Relaxed point defects in Sb2Si2H7 (P-1)

Each is one defect in a periodic cell, named by the atoms that it adds and removes. Nearby atoms may have rearranged, and its site needn't be the most stable one. Unless it was free, the lattice is the bulk crystal's, which may come from another functional.

One Si vacancy (H56Sb16Si15), relaxed in r2SCAN:
87
Lattice="-10.1863 6.5586 0.2783 -0.9404 -2.3175 -12.2664 -21.1715 0.2222 0.3967" pbc="T T T"
Sb -11.945 4.104 -10.991
H -7.542 -0.724 -10.889
Sb -17.553 4.14 -10.801
H -23.063 -0.535 -10.68
H -18.528 -0.549 -10.667
H -9.884 0.968 -10.737
H -13.02 -0.662 -10.526
H -15.161 1.153 -10.38
H -20.499 1.261 -10.361
Sb -23.062 4.201 -10.439
Sb -28.729 4.299 -10.445
H -26.003 1.347 -10.288
Si -9.956 1.393 -9.313
Sb -9.813 3.954 -9.064
Si -15.523 1.499 -8.98
Si -20.779 1.567 -8.934
Si -26.244 1.677 -8.858
H -6.283 0.73 -8.791
H -11.263 0.954 -8.757
Sb -15.531 4.07 -8.773
H -16.865 0.939 -8.679
Sb -20.827 4.128 -8.66
H -8.857 0.741 -8.561
H -22.084 0.964 -8.564
Sb -26.502 4.232 -8.645
H -14.519 0.901 -8.063
H -19.704 0.978 -8.096
H -25.075 1.24 -8.054
H -7.774 -1.194 -7.141
H -18.215 2.961 -6.9
H -7.642 2.879 -6.756
H -23.498 3.066 -6.776
Si -17.233 4.073 -6.833
Si -22.339 3.974 -6.576
Si -27.706 4.088 -6.377
H -11.927 3.848 -6.192
H -22.835 5.331 -6.235
H -5.722 0.516 -6.106
H -10.619 0.957 -6.108
H -21.757 0.613 -5.968
H -16.568 1.125 -5.965
H -28.239 5.427 -6.019
H -12.565 3.901 -5.812
H -8.236 0.788 -5.717
H -16.502 3.98 -5.541
H -21.525 3.468 -5.441
H -26.699 3.69 -5.359
H -14.929 -0.522 -5.326
Si -9.576 0.582 -5.122
Si -4.881 0.354 -4.89
Si -15.56 0.762 -4.935
H -14.528 1.83 -4.898
Si -20.97 0.38 -4.731
H -19.839 1.344 -4.684
H -14.368 5.606 -4.703
H -25.046 1.669 -4.475
H -30.613 5.556 -4.488
H -19.925 5.719 -4.457
H -9.702 1.448 -3.925
H -7.527 3.479 -3.623
H -23.538 3.693 -3.416
H -18.311 3.446 -3.225
H -13.442 3.695 -3.051
H -11.029 3.507 -3.013
H -21.173 3.678 -2.864
Sb -6.456 0.353 -2.843
H -15.944 3.746 -2.813
Sb -22.526 0.54 -2.679
Sb -16.837 0.456 -2.718
Si -6.504 2.927 -2.698
Sb -12.431 0.494 -2.59
H -26.348 3.728 -2.629
Si -22.502 3.112 -2.525
Si -17.158 2.993 -2.406
Si -12.29 3.057 -2.369
H -6.86 3.304 -1.305
H -9.19 5.09 -1.2
H -22.83 3.47 -1.119
H -17.437 3.269 -0.973
Sb -20.305 0.45 -0.882
H -12.274 3.489 -0.945
Sb -4.424 0.311 -0.826
Sb -14.689 0.371 -0.824
Sb -10.255 0.346 -0.722
H -20.305 5.209 -0.657
H -14.442 5.175 -0.723
H -24.888 5.219 -0.612
